Relaxed structures: R-3m Bi2Te3(0001) on P-3c1 Mg4Nb2O9(0001)

4 cells of Bi2Te3(0001) on 3 of Mg4Nb2O9(0001), with [11-20] along [1-100]; the film is strained by +1.3% and +1.3% in the plane and −1.4% along its normal. The learned potential PET-MAD placed the film on the substrate, for up to three pairs of terminations. DFT then relaxed up to 6 Å on each side of the interface, with the rest of the substrate held and the rest of the film rigid, and the same atoms of each slab alone.

The interface (24 Bi, 36 Mg, 18 Nb, 81 O and 36 Te atoms), relaxed in r2SCAN+rVV10:
195
Lattice="0 8.899 0 -7.7067 -4.4495 0 0 0 64" pbc="T T F"
Mg -5.14 2.964 6.809
Mg -0.002 2.964 6.809
Mg -2.571 7.414 6.809
O -5.865 -1.524 7.158
O -3.459 0.128 7.157
O -6.092 1.386 7.154
O -0.954 1.386 7.154
O -3.296 2.925 7.158
O -6.028 4.578 7.157
O -0.89 4.578 7.157
O -3.523 5.835 7.154
O -0.728 7.375 7.158
Nb -5.139 -0.003 7.972
Nb -2.571 4.447 7.972
Nb -0.002 8.896 7.972
Mg -2.57 1.481 8.543
Mg -5.139 5.93 8.543
Mg -0.001 5.93 8.543
O -6.963 -3.145 9.47
O -4.383 -1.299 9.473
O -6.643 -0.008 9.471
O -1.505 -0.008 9.471
O -4.394 1.305 9.47
O -6.952 3.15 9.473
O -1.814 3.15 9.473
O -4.074 4.442 9.471
O -1.825 5.754 9.47
Mg -2.57 -1.484 10.337
Mg -5.139 2.966 10.337
Mg -0.001 2.966 10.337
Nb -5.138 0 10.98
Nb 0 0 10.98
Nb -2.569 4.449 10.98
O -6.107 -1.422 11.792
O -3.422 -0.128 11.792
O -5.885 1.55 11.792
O -0.747 1.55 11.792
O -3.538 3.028 11.792
O -5.991 4.321 11.792
O -0.853 4.321 11.792
O -3.316 5.999 11.792
O -0.969 7.477 11.792
Mg -5.138 -2.966 12.74
Mg -2.569 1.483 12.74
Mg 0 5.933 12.74
Mg -2.569 -1.483 13.196
Mg -5.138 2.966 13.196
Mg 0 2.966 13.196
O -6.738 -3.028 14.145
O -4.391 -1.55 14.145
O -6.853 0.128 14.145
O -1.716 0.128 14.145
O -4.169 1.422 14.145
O -6.96 2.9 14.145
O -1.822 2.9 14.145
O -4.285 4.578 14.145
O -1.6 5.871 14.145
Nb -5.138 0 14.945
Nb 0 0 14.945
Nb -2.569 4.449 14.945
Mg -5.138 -2.966 15.636
Mg -2.569 1.483 15.636
Mg 0 5.933 15.636
O -5.883 -1.291 16.453
O -3.647 0 16.453
O -5.883 1.291 16.453
O -0.746 1.291 16.453
O -3.314 3.158 16.453
O -6.216 4.449 16.453
O -1.078 4.449 16.453
O -3.314 5.741 16.453
O -0.746 7.608 16.453
Mg -2.569 -1.483 17.27
Mg -5.138 2.966 17.27
Mg 0 2.966 17.27
Nb -5.138 0 17.962
Nb 0 0 17.962
Nb -2.569 4.449 17.962
O -6.96 -2.9 18.761
O -4.169 -1.422 18.761
O -6.853 -0.128 18.761
O -1.716 -0.128 18.761
O -4.391 1.55 18.761
O -6.738 3.028 18.761
O -1.6 3.028 18.761
O -4.285 4.321 18.761
O -1.822 5.999 18.761
Mg -5.138 -2.966 19.71
Mg -2.569 1.483 19.71
Mg 0 5.933 19.71
Mg -2.569 -1.483 20.166
Mg -5.138 2.966 20.166
Mg 0 2.966 20.166
O -5.885 -1.55 21.115
O -3.422 0.128 21.115
O -6.107 1.422 21.115
O -0.969 1.422 21.115
O -3.316 2.9 21.115
O -5.991 4.578 21.115
O -0.853 4.578 21.115
O -3.538 5.871 21.115
O -0.747 7.349 21.115
Nb -5.14 -0.003 21.925
Nb -0.001 0.004 21.925
Nb -2.565 4.448 21.925
Mg -2.573 1.478 22.575
Mg -5.131 5.932 22.575
Mg -0.003 5.939 22.575
O -6.946 -3.149 23.42
O -4.383 -1.302 23.433
O -6.645 0.01 23.42
O -1.506 -0.002 23.433
O -4.384 1.308 23.443
O -6.952 3.143 23.443
O -1.824 3.141 23.42
O -4.079 4.449 23.443
O -1.819 5.755 23.433
Mg -2.569 -1.482 24.391
Mg -5.138 2.967 24.396
Mg -0.001 2.967 24.35
Nb -5.146 0.013 24.921
Nb -2.576 4.439 24.921
Nb -7.693 4.45 24.921
O -6.098 -1.389 25.705
O -0.725 1.527 25.704
O -0.886 4.315 25.704
O -3.482 -0.135 25.769
O -5.885 1.517 25.768
O -3.509 3.046 25.767
O -6.021 4.34 25.768
O -3.28 5.953 25.769
O -0.946 7.533 25.769
Mg -5.127 -2.942 26.136
Mg -2.555 1.463 26.133
Mg -0.026 5.931 26.134
Te -5.124 2.969 28.832
Te -5.116 -1.487 28.926
Te -1.283 0.739 28.928
Te -1.271 5.205 28.93
Bi -7.691 -1.479 30.555
Bi -3.806 0.817 30.607
Bi -7.651 2.911 30.604
Bi -3.915 5.194 30.605
Te -6.424 0.754 32.617
Te -2.554 2.952 32.618
Te -6.394 5.205 32.62
Te -2.554 7.421 32.62
Bi -5.119 -1.468 34.648
Bi -1.266 0.757 34.648
Bi -5.119 2.982 34.648
Bi -1.266 5.206 34.648
Te -7.688 -1.47 36.339
Te -3.834 0.755 36.339
Te -7.688 2.979 36.339
Te -3.834 5.204 36.339
Te -6.402 -3.694 39.31
Te -2.549 -1.469 39.31
Te -6.402 0.756 39.31
Te -2.549 2.98 39.31
Bi -5.117 -1.467 40.999
Bi -1.263 0.758 40.999
Bi -5.117 2.983 40.999
Bi -1.263 5.208 40.999
Te -7.685 -1.469 43.012
Te -3.831 0.755 43.012
Te -7.685 2.98 43.012
Te -3.831 5.205 43.012
Bi -6.403 -3.693 45.026
Bi -2.55 -1.468 45.026
Bi -6.403 0.757 45.026
Bi -2.55 2.982 45.026
Te -5.119 -1.47 46.717
Te -1.266 0.754 46.717
Te -5.119 2.979 46.717
Te -1.266 5.204 46.717
Te -7.686 -1.469 49.688
Te -3.833 0.756 49.688
Te -7.686 2.98 49.688
Te -3.833 5.205 49.688
Bi -6.401 -3.691 51.378
Bi -2.548 -1.467 51.378
Bi -6.401 0.758 51.378
Bi -2.548 2.983 51.378
Te -5.114 -1.467 53.387
Te -1.26 0.757 53.387
Te -5.114 2.982 53.387
Te -1.26 5.207 53.387
Bi -7.682 -1.466 55.43
Bi -3.829 0.759 55.43
Bi -7.682 2.984 55.43
Bi -3.829 5.208 55.43
Te -6.398 -3.693 57.109
Te -2.545 -1.469 57.109
Te -6.398 0.756 57.109
Te -2.545 2.981 57.109

The strained slab of R-3m Bi2Te3(0001) alone (24 Bi and 36 Te atoms), relaxed in r2SCAN+rVV10:
60
Lattice="0 8.899 0 -7.7067 -4.4495 0 0 0 43.2" pbc="T T F"
Te -5.13 -1.489 7.509
Te -1.278 0.735 7.51
Te -5.131 2.96 7.51
Te -1.278 5.185 7.509
Bi -7.697 -1.484 9.188
Bi -3.844 0.741 9.188
Bi -7.697 2.965 9.188
Bi -3.844 5.19 9.188
Te -6.414 0.737 11.209
Te -2.561 2.962 11.209
Te -6.414 5.187 11.209
Te -2.561 7.412 11.209
Bi -5.127 -1.48 13.232
Bi -1.273 0.745 13.232
Bi -5.127 2.97 13.232
Bi -1.273 5.195 13.232
Te -7.695 -1.482 14.924
Te -3.842 0.743 14.924
Te -7.695 2.968 14.924
Te -3.842 5.192 14.924
Te -6.41 0.744 17.894
Te -2.556 2.969 17.894
Te -6.41 5.194 17.894
Te -2.556 7.418 17.894
Bi -5.124 -1.478 19.584
Bi -1.271 0.747 19.584
Bi -5.124 2.971 19.584
Bi -1.271 5.196 19.584
Te -7.692 -1.481 21.596
Te -3.839 0.744 21.596
Te -7.692 2.969 21.596
Te -3.839 5.193 21.596
Bi -6.411 0.745 23.611
Bi -2.558 2.97 23.611
Bi -6.411 5.195 23.611
Bi -2.558 7.42 23.611
Te -5.126 -1.482 25.302
Te -1.273 0.743 25.302
Te -5.126 2.968 25.302
Te -1.273 5.192 25.302
Te -7.694 -1.481 28.273
Te -3.841 0.744 28.273
Te -7.694 2.969 28.273
Te -3.841 5.194 28.273
Bi -6.409 0.746 29.962
Bi -2.555 2.971 29.962
Bi -6.409 5.196 29.962
Bi -2.555 7.421 29.962
Te -5.121 -1.479 31.971
Te -1.268 0.746 31.971
Te -5.121 2.97 31.971
Te -1.268 5.195 31.971
Bi -7.69 -1.478 34.015
Bi -3.836 0.747 34.015
Bi -7.69 2.972 34.015
Bi -3.836 5.197 34.015
Te -6.406 0.744 35.694
Te -2.552 2.969 35.694
Te -6.406 5.194 35.694
Te -2.552 7.419 35.694
